Relaxed point defects in Sc4N2S3 (C2/m)

Each is one defect in a periodic cell, named by the atoms that it adds and removes. Nearby atoms may have rearranged, and its site needn't be the most stable one. Unless it was free, the lattice is the bulk crystal's, which may come from another functional.

One N vacancy (N11S18Sc24, charge +3), loosely relaxed in r2SCAN:
53
Lattice="5.6075 -3.5808 -7.2516 6.488 -3.5808 7.2414 0 -10.7425 0" pbc="T T T"
S 5.596 -10.753 -7.226
Sc 6.515 -14.349 -4.986
Sc 6.556 -10.728 -4.715
Sc 6.551 -7.163 -4.721
N 5.317 -8.942 -4.616
N 5.327 -5.272 -4.553
N 5.35 -12.652 -4.522
N 6.373 -10.727 -2.654
N 6.371 -7.171 -2.658
Sc 5.179 -8.947 -2.56
Sc 4.985 -5.632 -2.559
Sc 5.003 -12.271 -2.529
S 3.42 -3.588 -1.684
S 9.336 -16.068 -1.579
S 9.325 -12.58 -1.61
S 3.284 -10.696 -1.621
S 9.386 -8.952 -1.572
S 3.285 -7.203 -1.607
Sc 7.641 -10.735 -1.088
Sc 1.518 -8.941 -1.096
Sc 7.638 -7.168 -1.093
Sc 1.568 -5.355 -1.101
Sc 1.596 -1.827 -1.135
Sc 7.949 -14.323 -0.549
S 6.088 -12.605 -0.133
S 6.079 -5.298 -0.142
S 6.051 -8.948 -0.016
S 12.057 -7.175 -0.041
S 0.006 -3.557 0.002
Sc 4.46 -3.586 1.037
Sc 10.574 -12.491 1.088
Sc 4.474 -10.732 1.054
Sc 10.474 -8.96 1.111
Sc 4.458 -7.161 1.059
Sc 10.552 -16.15 1.157
S 2.725 -1.784 1.536
S 8.773 -10.75 1.608
S 2.728 -8.964 1.579
S 8.763 -7.15 1.589
S 2.729 -5.367 1.563
S 8.852 -14.323 1.75
Sc 6.9 -12.511 2.549
Sc 6.921 -8.95 2.525
Sc 6.901 -5.397 2.535
N 5.694 -10.751 2.615
N 5.687 -7.147 2.615
N 5.701 -3.58 2.593
N 6.787 -12.54 4.591
N 6.81 -8.948 4.593
N 6.82 -5.373 4.582
Sc 5.578 -3.598 4.647
Sc 5.59 -10.729 4.685
Sc 5.591 -7.159 4.686

One N vacancy (N11S18Sc24, charge +1), relaxed in r2SCAN:
53
Lattice="5.6075 -3.5808 -7.2516 6.488 -3.5808 7.2414 0 -10.7425 0" pbc="T T T"
S 5.606 -10.745 -7.242
Sc 6.488 -14.332 -4.792
Sc 6.505 -10.742 -4.715
Sc 6.5 -7.162 -4.715
N 5.291 -12.584 -4.566
N 5.268 -8.952 -4.613
N 5.292 -5.319 -4.57
N 6.391 -10.731 -2.654
N 6.388 -7.176 -2.654
Sc 5.165 -8.951 -2.553
Sc 5.093 -12.398 -2.52
Sc 5.088 -5.51 -2.523
S 9.367 -16.106 -1.622
S 9.36 -12.545 -1.64
S 3.313 -10.733 -1.622
S 9.395 -8.952 -1.591
S 3.309 -7.177 -1.62
S 3.388 -3.581 -1.627
Sc 7.647 -10.737 -1.097
Sc 1.571 -8.954 -1.089
Sc 7.647 -7.17 -1.098
Sc 1.603 -5.358 -1.094
Sc 1.609 -1.813 -1.099
Sc 7.797 -14.326 -0.87
S 6.061 -12.56 -0.058
S 6.057 -5.347 -0.061
S 12.09 -10.735 -0.006
S 6.045 -8.95 -0.011
S 12.086 -7.163 -0.002
Sc 10.527 -16.124 1.106
Sc 10.528 -12.519 1.071
Sc 4.466 -10.742 1.075
Sc 10.501 -8.947 1.1
Sc 4.458 -7.155 1.077
Sc 4.453 -3.581 1.066
S 8.769 -14.324 1.596
S 8.764 -10.742 1.583
S 2.718 -8.956 1.573
S 8.759 -7.154 1.577
S 2.711 -5.369 1.576
S 2.716 -1.787 1.575
Sc 6.914 -12.53 2.532
Sc 6.922 -8.953 2.532
Sc 6.914 -5.379 2.525
N 5.698 -10.744 2.632
N 5.69 -7.154 2.632
N 5.693 -3.58 2.624
N 6.829 -12.538 4.591
N 6.837 -8.95 4.593
N 6.845 -5.372 4.586
Sc 5.618 -10.736 4.695
Sc 5.62 -7.154 4.695
Sc 5.617 -3.592 4.683

One N vacancy (N11S18Sc24, charge -1), loosely relaxed in r2SCAN:
53
Lattice="5.6075 -3.5808 -7.2516 6.488 -3.5808 7.2414 0 -10.7425 0" pbc="T T T"
S 5.609 -10.742 -7.243
S 5.607 -7.152 -7.248
S 5.611 -3.586 -7.234
Sc 6.483 -14.333 -4.769
Sc 6.509 -10.742 -4.717
Sc 6.505 -7.158 -4.72
N 5.279 -12.582 -4.562
N 5.259 -8.954 -4.608
N 5.272 -5.326 -4.568
N 6.408 -10.733 -2.664
N 6.409 -7.171 -2.668
Sc 5.181 -8.95 -2.556
Sc 5.101 -12.413 -2.515
Sc 5.11 -5.485 -2.52
S 9.394 -16.095 -1.592
S 9.382 -12.553 -1.619
S 3.338 -10.73 -1.628
S 9.406 -8.951 -1.595
S 3.336 -7.171 -1.638
S 3.399 -3.585 -1.631
Sc 7.631 -10.747 -1.073
Sc 1.566 -8.95 -1.063
Sc 7.63 -7.159 -1.075
Sc 1.591 -5.356 -1.069
Sc 1.602 -1.814 -1.074
Sc 7.743 -14.327 -0.869
S 6.05 -12.549 -0.053
S 6.049 -8.952 -0.015
S 6.046 -5.358 -0.047
Sc 10.547 -12.514 1.046
Sc 4.479 -10.742 1.043
Sc 4.476 -7.159 1.046
Sc 4.475 -3.584 1.037
Sc 10.54 -16.126 1.079
Sc 10.512 -8.948 1.069
S 8.742 -14.328 1.586
S 8.744 -10.746 1.581
S 2.693 -8.963 1.567
S 8.737 -7.155 1.578
S 2.701 -5.372 1.57
S 2.697 -1.786 1.563
Sc 6.903 -12.526 2.534
Sc 6.916 -8.952 2.529
Sc 6.903 -5.378 2.53
N 5.677 -10.743 2.64
N 5.671 -7.163 2.641
N 5.677 -3.58 2.636
N 6.845 -12.533 4.586
N 6.854 -8.949 4.585
N 6.854 -5.372 4.585
Sc 5.622 -10.737 4.698
Sc 5.621 -7.157 4.699
Sc 5.62 -3.591 4.693

One N vacancy (N11S18Sc24, charge +2, atomic moments summing to 0.5 μB), relaxed in r2SCAN:
53
Lattice="5.6075 -3.5808 -7.2516 6.488 -3.5808 7.2414 0 -10.7425 0" pbc="T T T"
S 5.606 -10.748 -7.239
S 5.609 -7.149 -7.249
Sc 6.492 -14.338 -4.872
Sc 6.523 -10.735 -4.718
Sc 6.52 -7.166 -4.721
N 5.308 -12.607 -4.55
N 5.285 -8.948 -4.615
N 5.302 -5.302 -4.562
N 6.384 -10.729 -2.655
N 6.383 -7.174 -2.656
Sc 5.169 -8.949 -2.556
Sc 5.059 -12.341 -2.525
Sc 5.054 -5.562 -2.536
S 9.356 -16.096 -1.609
S 9.344 -12.558 -1.632
S 3.307 -10.719 -1.622
S 9.393 -8.95 -1.583
S 3.305 -7.185 -1.616
S 3.403 -3.584 -1.65
Sc 7.647 -10.731 -1.092
Sc 1.555 -8.949 -1.096
Sc 7.645 -7.171 -1.094
Sc 1.59 -5.358 -1.1
Sc 1.604 -1.815 -1.114
Sc 7.863 -14.329 -0.736
S 6.071 -12.574 -0.084
S 6.062 -5.333 -0.086
S 6.046 -8.95 -0.013
S 12.078 -7.167 -0.015
Sc 10.532 -16.134 1.122
Sc 10.543 -12.511 1.078
Sc 4.465 -10.736 1.071
Sc 10.488 -8.952 1.105
Sc 4.455 -7.159 1.074
Sc 4.453 -3.582 1.06
S 8.797 -14.324 1.645
S 8.769 -10.746 1.591
S 2.716 -8.959 1.575
S 8.762 -7.154 1.582
S 2.716 -5.369 1.572
S 2.715 -1.784 1.563
Sc 6.909 -12.522 2.54
Sc 6.922 -8.951 2.53
Sc 6.91 -5.386 2.53
N 5.698 -10.747 2.625
N 5.691 -7.151 2.625
N 5.697 -3.58 2.613
N 6.815 -12.538 4.591
N 6.826 -8.949 4.594
N 6.837 -5.373 4.586
Sc 5.607 -10.734 4.691
Sc 5.609 -7.155 4.691
Sc 5.605 -3.593 4.669

One S vacancy (N12S17Sc24, charge +2), loosely relaxed in r2SCAN:
53
Lattice="5.6075 -3.5808 -7.2516 6.488 -3.5808 7.2414 0 -10.7425 0" pbc="T T T"
Sc 6.51 -10.726 -4.758
Sc 6.513 -7.191 -4.761
Sc 6.46 -14.313 -4.696
N 5.269 -12.504 -4.625
N 5.275 -8.954 -4.631
N 5.284 -5.397 -4.631
N 6.462 -10.723 -2.678
N 6.466 -7.192 -2.676
N 6.295 -14.325 -2.629
Sc 5.27 -12.413 -2.582
Sc 5.212 -8.954 -2.577
Sc 5.279 -5.494 -2.591
S 3.332 -10.826 -1.652
S 3.339 -7.075 -1.66
S 9.366 -16.113 -1.594
S 9.37 -12.544 -1.594
S 9.404 -8.953 -1.568
Sc 7.602 -14.324 -1.092
Sc 7.676 -10.736 -1.071
Sc 1.635 -8.944 -1.125
Sc 7.668 -7.18 -1.066
Sc 1.446 -5.501 -1.018
Sc 1.458 -1.67 -0.977
S 12.073 -17.862 0.002
S 12.063 -14.357 -0.027
S 5.997 -12.556 -0.015
S 6.04 -8.953 -0.018
S 6.005 -5.354 -0.013
S 0.024 -3.591 -0.022
Sc 10.457 -16.096 1.099
Sc 10.47 -12.539 1.086
Sc 4.453 -10.738 1.066
Sc 10.481 -8.961 1.094
Sc 4.468 -7.167 1.079
Sc 4.527 -3.579 1.205
S 2.703 -8.952 1.548
S 2.711 -5.341 1.46
S 2.71 -1.821 1.493
S 8.735 -14.316 1.593
S 8.747 -10.745 1.588
S 8.766 -7.164 1.648
Sc 6.903 -8.958 2.534
Sc 6.935 -12.513 2.552
N 5.685 -10.745 2.633
Sc 6.935 -5.391 2.568
N 5.693 -7.155 2.65
N 5.728 -3.585 2.7
N 6.836 -12.526 4.609
N 6.837 -8.958 4.603
N 6.863 -5.383 4.631
Sc 5.57 -10.754 4.684
Sc 5.605 -7.166 4.713
Sc 5.606 -3.561 4.734

One Sc vacancy (N12S18Sc23, charge -3), loosely relaxed in r2SCAN:
53
Lattice="5.6075 -3.5808 -7.2516 6.488 -3.5808 7.2414 0 -10.7425 0" pbc="T T T"
S 5.606 -10.743 -7.24
S 5.602 -3.593 -7.242
Sc 6.517 -14.324 -4.735
Sc 6.507 -10.781 -4.743
Sc 6.495 -7.139 -4.743
N 5.239 -12.54 -4.598
N 5.261 -8.956 -4.61
N 5.221 -5.367 -4.603
N 6.425 -14.343 -2.673
N 6.431 -10.754 -2.669
N 6.423 -7.151 -2.674
Sc 5.202 -5.371 -2.553
Sc 5.197 -12.522 -2.529
Sc 5.204 -8.975 -2.546
S 3.273 -10.756 -1.883
S 9.394 -16.121 -1.569
S 9.389 -12.534 -1.589
S 9.382 -8.96 -1.587
S 3.346 -7.165 -1.611
S 3.355 -3.585 -1.602
Sc 7.623 -14.316 -1.075
Sc 1.65 -9 -1.064
Sc 7.615 -7.179 -1.077
Sc 1.6 -5.368 -1.067
Sc 1.642 -1.766 -1.086
Sc 7.596 -10.753 -1.049
S 6.087 -12.551 -0.03
S 12.081 -10.74 -0.007
S 6.081 -8.945 -0.037
S 6.021 -5.374 -0.007
Sc 10.491 -16.116 1.09
Sc 10.51 -12.538 1.087
Sc 10.488 -8.946 1.08
Sc 4.419 -7.268 1.08
Sc 4.423 -3.47 1.087
S 8.751 -14.329 1.569
S 8.779 -10.744 1.599
S 2.656 -8.952 1.573
S 8.752 -7.158 1.605
S 2.73 -5.368 1.567
S 2.641 -1.801 1.555
Sc 6.864 -12.458 2.548
Sc 6.849 -9.036 2.529
Sc 6.855 -5.372 2.532
N 5.644 -7.156 2.65
N 5.647 -3.583 2.658
N 5.846 -10.746 2.772
N 6.866 -12.585 4.647
N 6.881 -8.901 4.629
N 6.849 -5.382 4.599
Sc 5.647 -10.756 4.715
Sc 5.633 -7.169 4.705
Sc 5.635 -3.572 4.713

One Sc vacancy (N12S18Sc23, charge -2, atomic moments summing to 0.7 μB), relaxed in r2SCAN:
53
Lattice="5.6075 -3.5808 -7.2516 6.488 -3.5808 7.2414 0 -10.7425 0" pbc="T T T"
S 5.605 -10.743 -7.242
Sc 6.527 -14.324 -4.732
Sc 6.513 -10.78 -4.732
Sc 6.503 -7.141 -4.735
N 5.248 -12.538 -4.596
N 5.268 -8.958 -4.609
N 5.233 -5.368 -4.606
N 6.417 -14.336 -2.667
N 6.428 -10.756 -2.658
N 6.416 -7.154 -2.666
Sc 5.198 -5.369 -2.554
Sc 5.188 -12.519 -2.528
Sc 5.202 -8.978 -2.547
S 3.252 -10.745 -1.903
S 9.382 -16.116 -1.569
S 9.384 -12.537 -1.589
S 9.38 -8.962 -1.592
S 3.346 -7.17 -1.611
S 3.343 -3.586 -1.604
Sc 7.605 -14.311 -1.066
Sc 1.649 -8.988 -1.075
Sc 7.603 -7.185 -1.069
Sc 1.606 -5.38 -1.08
Sc 1.64 -1.764 -1.081
Sc 7.59 -10.751 -1.038
S 6.069 -12.539 -0.004
S 6.065 -8.955 -0.012
S 12.092 -7.163 -0.012
S 6.026 -5.375 -0.001
Sc 10.507 -16.117 1.094
Sc 10.517 -12.532 1.093
Sc 10.503 -8.951 1.079
Sc 4.417 -7.258 1.076
Sc 4.417 -3.479 1.081
S 8.757 -14.337 1.573
S 8.781 -10.742 1.61
S 2.665 -8.949 1.561
S 8.764 -7.153 1.61
S 2.726 -5.372 1.556
S 2.656 -1.804 1.559
Sc 6.913 -12.564 2.524
Sc 6.899 -8.934 2.51
Sc 6.869 -5.372 2.538
N 5.859 -10.749 2.741
N 5.66 -7.165 2.654
N 5.66 -3.578 2.661
N 6.843 -12.528 4.61
N 6.857 -8.962 4.597
N 6.835 -5.381 4.602
Sc 5.621 -7.161 4.714
Sc 5.618 -3.577 4.72
Sc 5.596 -10.753 4.77
S 6.484 -7.169 7.233

One interstitial N atom (N13S18Sc24, charge +1), loosely relaxed in r2SCAN:
55
Lattice="5.6075 -3.5808 -7.2516 6.488 -3.5808 7.2414 0 -10.7425 0" pbc="T T T"
Sc 6.43 -14.33 -4.803
Sc 6.477 -10.737 -4.719
Sc 6.48 -7.168 -4.72
N 5.237 -12.533 -4.57
N 5.259 -8.947 -4.596
N 5.224 -5.373 -4.583
N 7.66 -14.338 -3.021
N 6.459 -14.323 -2.586
N 6.376 -10.751 -2.643
N 6.374 -7.154 -2.644
Sc 5.041 -5.526 -2.552
Sc 5.047 -12.379 -2.541
Sc 5.165 -8.949 -2.544
S 3.294 -10.721 -1.644
S 9.355 -8.954 -1.596
S 3.295 -7.176 -1.632
S 3.352 -3.59 -1.643
S 9.42 -16.163 -1.478
S 9.417 -12.483 -1.485
Sc 7.617 -10.734 -1.061
Sc 1.542 -8.949 -1.088
Sc 7.619 -7.17 -1.064
Sc 1.56 -5.367 -1.081
Sc 1.579 -1.804 -1.095
Sc 7.795 -14.322 -0.894
S 12.07 -14.322 0.003
S 6.025 -12.537 -0.026
S 12.084 -10.733 0
S 6.017 -8.954 0
S 12.068 -7.173 -0.013
S 6.025 -5.362 -0.034
Sc 10.474 -16.12 1.099
Sc 10.49 -12.515 1.098
Sc 4.419 -10.741 1.09
Sc 10.457 -8.961 1.081
Sc 4.431 -7.156 1.085
Sc 4.433 -3.58 1.069
S 2.668 -8.937 1.52
S 2.671 -1.805 1.524
S 8.751 -14.319 1.633
S 8.726 -10.738 1.616
S 8.73 -7.167 1.614
S 2.694 -5.367 1.591
Sc 6.873 -12.524 2.544
Sc 6.881 -8.952 2.549
Sc 6.883 -5.378 2.538
N 5.646 -10.739 2.65
N 5.659 -7.157 2.646
N 5.663 -3.579 2.635
N 6.798 -12.529 4.599
N 6.811 -8.955 4.608
N 6.818 -5.375 4.596
Sc 5.579 -10.736 4.711
Sc 5.594 -7.152 4.71
Sc 5.592 -3.59 4.697

One interstitial N atom (N13S18Sc24, charge +3), loosely relaxed in r2SCAN:
55
Lattice="5.6075 -3.5808 -7.2516 6.488 -3.5808 7.2414 0 -10.7425 0" pbc="T T T"
Sc 6.405 -14.376 -5.066
Sc 6.504 -10.75 -4.699
Sc 6.498 -7.181 -4.708
N 5.285 -8.959 -4.575
N 5.245 -5.306 -4.573
N 5.277 -12.645 -4.547
N 7.754 -14.335 -2.999
N 6.676 -14.196 -2.656
N 6.351 -10.779 -2.628
N 6.338 -7.162 -2.638
Sc 4.958 -5.61 -2.558
Sc 4.999 -12.348 -2.525
Sc 5.142 -8.97 -2.527
S 3.268 -10.731 -1.605
S 9.33 -8.965 -1.574
S 3.268 -7.209 -1.584
S 3.363 -3.608 -1.646
S 9.348 -16.098 -1.432
S 9.362 -12.562 -1.438
Sc 1.501 -8.963 -1.081
Sc 7.592 -7.182 -1.057
Sc 1.538 -5.373 -1.063
Sc 1.564 -1.839 -1.115
Sc 7.602 -10.742 -1.045
Sc 7.92 -14.324 -0.415
S 11.968 -7.192 -0.084
S 6.037 -5.319 -0.083
S 12.05 -14.343 0.044
S 6.047 -12.59 -0.049
S 12.062 -10.736 0.016
S 6.009 -8.964 0.008
Sc 10.472 -16.164 1.149
Sc 10.527 -12.496 1.137
Sc 4.42 -10.743 1.087
Sc 10.399 -8.984 1.097
Sc 4.408 -7.175 1.082
Sc 4.409 -3.598 1.072
S 2.658 -1.795 1.548
S 2.667 -8.973 1.579
S 8.702 -7.175 1.622
S 2.683 -5.384 1.596
S 8.72 -10.76 1.658
S 8.831 -14.334 1.878
Sc 6.852 -12.518 2.583
Sc 6.868 -8.964 2.565
N 5.633 -7.17 2.646
Sc 6.85 -5.422 2.563
N 5.657 -3.594 2.619
N 5.634 -10.759 2.655
N 6.747 -12.548 4.621
N 6.775 -8.964 4.63
N 6.778 -5.392 4.607
Sc 5.56 -10.74 4.728
Sc 5.557 -7.17 4.72
Sc 5.538 -3.616 4.666

One interstitial N atom (N13S18Sc24, charge -3), relaxed in r2SCAN:
55
Lattice="5.6075 -3.5808 -7.2516 6.488 -3.5808 7.2414 0 -10.7425 0" pbc="T T T"
Sc 6.491 -10.748 -4.71
Sc 6.495 -7.18 -4.712
Sc 6.665 -14.324 -4.627
N 5.323 -12.507 -4.588
N 5.279 -8.955 -4.578
N 5.296 -5.415 -4.616
N 6.163 -14.339 -2.669
N 6.441 -10.747 -2.634
N 6.439 -7.17 -2.643
Sc 5.138 -5.39 -2.566
Sc 5.146 -12.525 -2.53
Sc 5.208 -8.97 -2.524
Sc 7.979 -14.329 -1.845
S 3.271 -10.73 -1.768
S 3.297 -7.158 -1.716
S 3.276 -3.611 -1.682
S 9.365 -8.964 -1.566
S 9.491 -16.28 -1.324
S 9.477 -12.376 -1.341
Sc 1.568 -8.953 -1.164
Sc 1.538 -5.385 -1.103
Sc 1.606 -1.785 -1.143
Sc 7.571 -10.763 -0.987
Sc 7.607 -7.191 -1.032
S 12.046 -14.319 -0.033
S 6.035 -12.532 -0.001
S 0.05 -10.758 0.021
S 6.024 -8.957 0.019
S 6.066 -5.379 -0.031
Sc 4.485 -7.144 1.021
Sc 4.521 -3.575 0.975
Sc 10.485 -12.55 1.13
Sc 10.554 -8.949 1.091
Sc 10.525 -16.123 1.151
S 2.603 -8.801 1.311
S 2.613 -1.96 1.326
S 2.727 -5.372 1.553
S 8.815 -10.724 1.67
S 8.796 -7.176 1.706
S 8.821 -14.347 1.761
Sc 4.124 -10.753 1.82
Sc 6.948 -12.554 2.516
Sc 6.884 -5.365 2.511
Sc 6.954 -8.944 2.553
N 5.654 -7.165 2.632
N 5.651 -3.588 2.622
N 5.931 -10.738 2.658
N 3.242 -10.753 3.615
N 6.77 -12.568 4.575
Sc 5.429 -10.755 4.615
N 6.795 -8.921 4.603
N 6.812 -5.38 4.565
Sc 5.596 -7.154 4.701
Sc 5.601 -3.586 4.698
S 6.487 -7.168 7.24

One interstitial N atom (N13S18Sc24, charge +2, atomic moments summing to 0.7 μB), loosely relaxed in r2SCAN:
55
Lattice="5.6075 -3.5808 -7.2516 6.488 -3.5808 7.2414 0 -10.7425 0" pbc="T T T"
Sc 6.414 -14.341 -4.935
Sc 6.49 -10.738 -4.72
Sc 6.491 -7.17 -4.728
N 5.256 -12.583 -4.565
N 5.27 -8.947 -4.596
N 5.237 -5.331 -4.592
N 7.671 -14.345 -3.006
N 6.36 -7.144 -2.655
N 6.537 -14.33 -2.588
N 6.364 -10.754 -2.648
Sc 5.006 -5.557 -2.568
Sc 5.027 -12.346 -2.54
Sc 5.163 -8.947 -2.544
S 3.366 -3.584 -1.654
S 3.289 -10.72 -1.631
S 9.348 -8.951 -1.597
S 3.289 -7.182 -1.614
S 9.402 -16.135 -1.462
S 9.398 -12.509 -1.472
Sc 7.613 -10.731 -1.07
Sc 1.535 -8.945 -1.095
Sc 7.611 -7.164 -1.076
Sc 1.56 -5.36 -1.086
Sc 1.578 -1.81 -1.113
Sc 7.871 -14.318 -0.674
S 6.035 -12.556 -0.053
S 6.027 -5.341 -0.064
S 12.073 -14.327 0.014
S 12.079 -10.728 0
S 6.019 -8.949 -0.007
S 12.033 -7.175 -0.043
Sc 10.475 -16.131 1.113
Sc 10.51 -12.509 1.105
Sc 4.425 -10.733 1.088
Sc 10.43 -8.969 1.078
Sc 4.424 -7.16 1.084
Sc 4.423 -3.582 1.064
S 2.669 -8.949 1.537
S 2.672 -1.792 1.516
S 8.727 -10.746 1.618
S 8.726 -7.165 1.602
S 2.69 -5.369 1.578
S 8.776 -14.319 1.711
Sc 6.886 -8.949 2.546
Sc 6.872 -5.39 2.536
Sc 6.866 -12.511 2.551
N 5.648 -10.738 2.649
N 5.655 -7.155 2.642
N 5.666 -3.576 2.619
N 6.785 -12.531 4.599
N 6.804 -8.952 4.607
N 6.809 -5.373 4.589
Sc 5.586 -10.731 4.716
Sc 5.59 -7.151 4.711
Sc 5.578 -3.594 4.674

One interstitial N atom (N13S18Sc24, charge -2, atomic moments summing to 0.7 μB), relaxed in r2SCAN:
55
Lattice="5.6075 -3.5808 -7.2516 6.488 -3.5808 7.2414 0 -10.7425 0" pbc="T T T"
Sc 6.473 -10.739 -4.701
Sc 6.48 -7.186 -4.701
Sc 6.629 -14.323 -4.628
N 5.298 -12.511 -4.587
N 5.254 -8.956 -4.581
N 5.285 -5.409 -4.608
N 6.175 -14.337 -2.657
N 6.408 -10.744 -2.633
N 6.408 -7.178 -2.637
Sc 5.119 -5.396 -2.559
Sc 5.122 -12.518 -2.527
Sc 5.177 -8.966 -2.52
Sc 7.891 -14.332 -1.692
S 3.281 -10.731 -1.69
S 3.299 -7.159 -1.675
S 9.366 -8.966 -1.577
S 3.282 -3.607 -1.644
S 9.464 -16.271 -1.428
S 9.453 -12.392 -1.448
Sc 1.562 -8.95 -1.139
Sc 1.543 -5.384 -1.098
Sc 1.6 -1.79 -1.119
Sc 7.568 -10.752 -1.011
Sc 7.599 -7.202 -1.043
S 12.048 -14.323 -0.034
S 6.043 -12.536 -0.005
S 0.043 -10.754 0.022
S 12.093 -10.748 -0.011
S 6.007 -8.969 0.026
S 6.083 -5.367 -0.038
Sc 4.492 -7.134 1.033
Sc 4.524 -3.583 0.999
Sc 10.531 -16.125 1.127
Sc 10.492 -12.544 1.108
Sc 10.548 -8.95 1.086
S 2.629 -8.809 1.416
S 2.639 -1.945 1.435
S 8.81 -10.728 1.633
S 2.725 -5.37 1.564
S 8.811 -14.346 1.679
Sc 4.206 -10.749 1.669
S 8.793 -7.175 1.663
Sc 6.971 -12.56 2.514
Sc 6.972 -8.94 2.546
Sc 6.916 -5.369 2.509
N 5.917 -10.741 2.644
N 5.684 -7.157 2.626
N 5.685 -3.591 2.621
N 3.242 -10.75 3.616
N 6.796 -12.566 4.574
Sc 5.464 -10.756 4.613
N 6.807 -8.927 4.596
N 6.839 -5.379 4.57
Sc 5.613 -7.148 4.689
Sc 5.62 -3.596 4.689

One interstitial S atom (N12S19Sc24, charge -2), loosely relaxed in r2SCAN:
55
Lattice="5.6075 -3.5808 -7.2516 6.488 -3.5808 7.2414 0 -10.7425 0" pbc="T T T"
Sc 6.496 -10.745 -4.709
Sc 6.508 -7.164 -4.717
Sc 6.557 -14.32 -4.64
N 5.305 -12.501 -4.577
N 5.285 -8.945 -4.592
N 5.297 -5.395 -4.607
S 8.851 -14.551 -3.63
N 6.159 -14.313 -2.598
N 6.436 -10.731 -2.638
N 6.444 -7.168 -2.645
Sc 5.128 -5.393 -2.554
Sc 5.13 -12.503 -2.528
Sc 5.209 -8.952 -2.542
S 3.31 -10.722 -1.676
S 3.307 -7.156 -1.695
S 3.271 -3.614 -1.702
S 9.368 -8.96 -1.569
Sc 7.73 -14.34 -1.369
S 9.434 -12.416 -1.351
S 9.475 -16.264 -1.236
Sc 1.6 -1.795 -1.157
Sc 1.575 -8.949 -1.126
Sc 1.549 -5.377 -1.104
Sc 7.608 -10.747 -1.023
Sc 7.627 -7.191 -1.038
S 12.065 -14.319 -0.027
S 6.043 -12.53 -0.002
S 0.036 -10.754 0.022
S 6.018 -8.961 0.018
S 6.074 -5.369 -0.034
Sc 4.463 -7.145 1.031
Sc 4.485 -3.587 0.998
Sc 10.509 -16.127 1.148
Sc 10.498 -12.528 1.107
Sc 10.546 -8.948 1.091
S 2.629 -1.938 1.222
S 2.645 -8.835 1.336
Sc 4.371 -10.767 1.363
S 2.721 -5.369 1.557
S 8.779 -14.334 1.655
S 8.818 -10.719 1.656
S 8.791 -7.179 1.722
Sc 6.965 -12.559 2.52
Sc 6.968 -8.924 2.545
Sc 6.876 -5.366 2.52
N 5.939 -10.731 2.594
N 5.654 -7.152 2.629
N 5.647 -3.576 2.625
N 6.8 -12.563 4.577
Sc 5.542 -10.757 4.633
N 6.799 -8.925 4.596
N 6.788 -5.369 4.563
Sc 5.581 -7.157 4.696
Sc 5.589 -3.573 4.701
S 6.481 -7.165 7.233

One interstitial S atom (N12S19Sc24, charge -1, atomic moments summing to 0.7 μB), relaxed in r2SCAN:
55
Lattice="5.6075 -3.5808 -7.2516 6.488 -3.5808 7.2414 0 -10.7425 0" pbc="T T T"
Sc 6.486 -14.32 -4.651
Sc 6.476 -10.746 -4.706
Sc 6.481 -7.176 -4.706
N 5.265 -12.51 -4.586
N 5.262 -8.957 -4.59
N 5.265 -5.397 -4.603
N 6.167 -14.333 -2.596
N 6.412 -10.744 -2.641
N 6.414 -7.175 -2.645
Sc 5.112 -12.512 -2.527
Sc 5.187 -8.959 -2.535
Sc 5.106 -5.404 -2.548
S 3.307 -7.163 -1.668
S 3.322 -10.737 -1.613
S 9.376 -8.963 -1.591
S 3.282 -3.6 -1.629
S 9.447 -16.241 -1.382
S 9.431 -12.439 -1.425
Sc 7.67 -14.342 -1.291
Sc 1.582 -8.955 -1.116
Sc 7.625 -7.193 -1.063
Sc 1.564 -5.377 -1.089
Sc 1.589 -1.799 -1.109
Sc 7.609 -10.741 -1.049
S 12.071 -14.324 -0.029
S 6.047 -12.54 -0.007
S 0.021 -10.753 0.017
S 12.093 -10.748 -0.011
S 6.025 -8.959 0.014
S 6.065 -5.377 -0.026
Sc 4.483 -3.594 1.035
Sc 10.51 -16.122 1.105
Sc 10.504 -12.535 1.097
Sc 10.528 -8.956 1.077
Sc 4.466 -7.142 1.052
Sc 4.423 -10.741 1.277
S 2.647 -8.839 1.372
S 2.66 -1.898 1.41
S 8.771 -14.34 1.599
S 8.81 -10.735 1.614
S 2.715 -5.372 1.579
S 8.785 -7.171 1.659
Sc 6.981 -12.568 2.513
Sc 6.985 -8.931 2.535
Sc 6.906 -5.377 2.523
N 5.925 -10.744 2.583
N 5.679 -7.159 2.633
N 5.679 -3.59 2.628
S 3.243 -10.754 3.619
N 6.828 -12.567 4.573
Sc 5.607 -10.758 4.637
N 6.827 -8.937 4.591
N 6.83 -5.377 4.577
Sc 5.612 -7.159 4.694
Sc 5.616 -3.589 4.693
